Relaxed point defects in AgCd2GaSe2S2 (Cm)

Each is one defect in a periodic cell, named by the atoms that it adds and removes. Nearby atoms may have rearranged, and its site needn't be the most stable one. Unless it was free, the lattice is the bulk crystal's, which may come from another functional.

One Ag vacancy (Ag7Cd16Ga8S16Se16), relaxed in r2SCAN+rVV10:
63
Lattice="3.1544 8.0925 -6.4973 6.3088 0 -12.9947 -5.5251 16.185 -19.5017" pbc="T T T"
S 2.277 20.205 -34.709
Cd 4.419 20.224 -33.317
Ag 0.803 20.081 -32.457
S 0.786 18.033 -31.034
S 0.866 22.196 -31.045
Cd 2.918 18.182 -29.753
S -0.904 16.185 -28.174
S -0.877 20.258 -28.211
Se 2.804 14.156 -27.2
Se 2.804 18.214 -27.2
Cd 1.263 16.185 -26.837
Cd 1.264 20.239 -26.819
Ag 5.164 14.162 -26.013
Ag -2.348 16.185 -25.966
Ag -2.352 20.381 -25.96
S 5.183 12.134 -24.485
S -2.288 18.267 -24.548
S -2.368 22.43 -24.536
Se 1.288 12.106 -24.1
Se 1.289 16.185 -24.119
Cd 7.365 12.132 -23.197
Cd -0.139 14.148 -23.215
Cd -0.139 18.222 -23.215
Ga 3.461 12.115 -23.032
Ga 3.457 16.185 -23.045
S -4.023 16.185 -21.781
S 3.506 10.1 -21.678
S 3.451 14.159 -21.705
Se -0.353 14.181 -20.68
Se -0.353 18.189 -20.68
Se 7.404 8.093 -20.516
Cd 5.705 9.999 -20.338
Cd -1.944 16.185 -20.342
Ag 2.01 10.116 -19.516
Ag 2.008 14.195 -19.487
S 2.034 8.093 -17.984
S 2.028 12.143 -17.988
Se 5.63 6.059 -17.608
Se 5.63 10.126 -17.608
Se -1.867 12.171 -17.602
Se -1.854 16.185 -17.618
Cd -3.391 14.188 -16.759
Cd 4.222 8.093 -16.7
Cd 4.211 12.145 -16.699
Ga 7.816 6.066 -16.543
Ga 0.307 12.162 -16.535
Ga 0.302 16.185 -16.539
S 0.296 10.119 -15.207
S 0.352 14.177 -15.181
Se 3.971 4.043 -14.168
Se 3.97 8.093 -14.168
Cd 2.427 6.064 -13.796
Cd 2.427 10.121 -13.796
Ag -1.146 10.082 -12.99
S -1.072 8.093 -11.429
Se 2.476 6.088 -11.103
Se 2.476 10.097 -11.103
Ga 4.678 6.098 -10.07
Cd 1.073 8.093 -10.057
Ga 4.662 2.027 -10.045
Se 0.816 4.049 -7.67
Cd -0.604 6.186 -7.344
Ga 1.523 1.994 -3.572
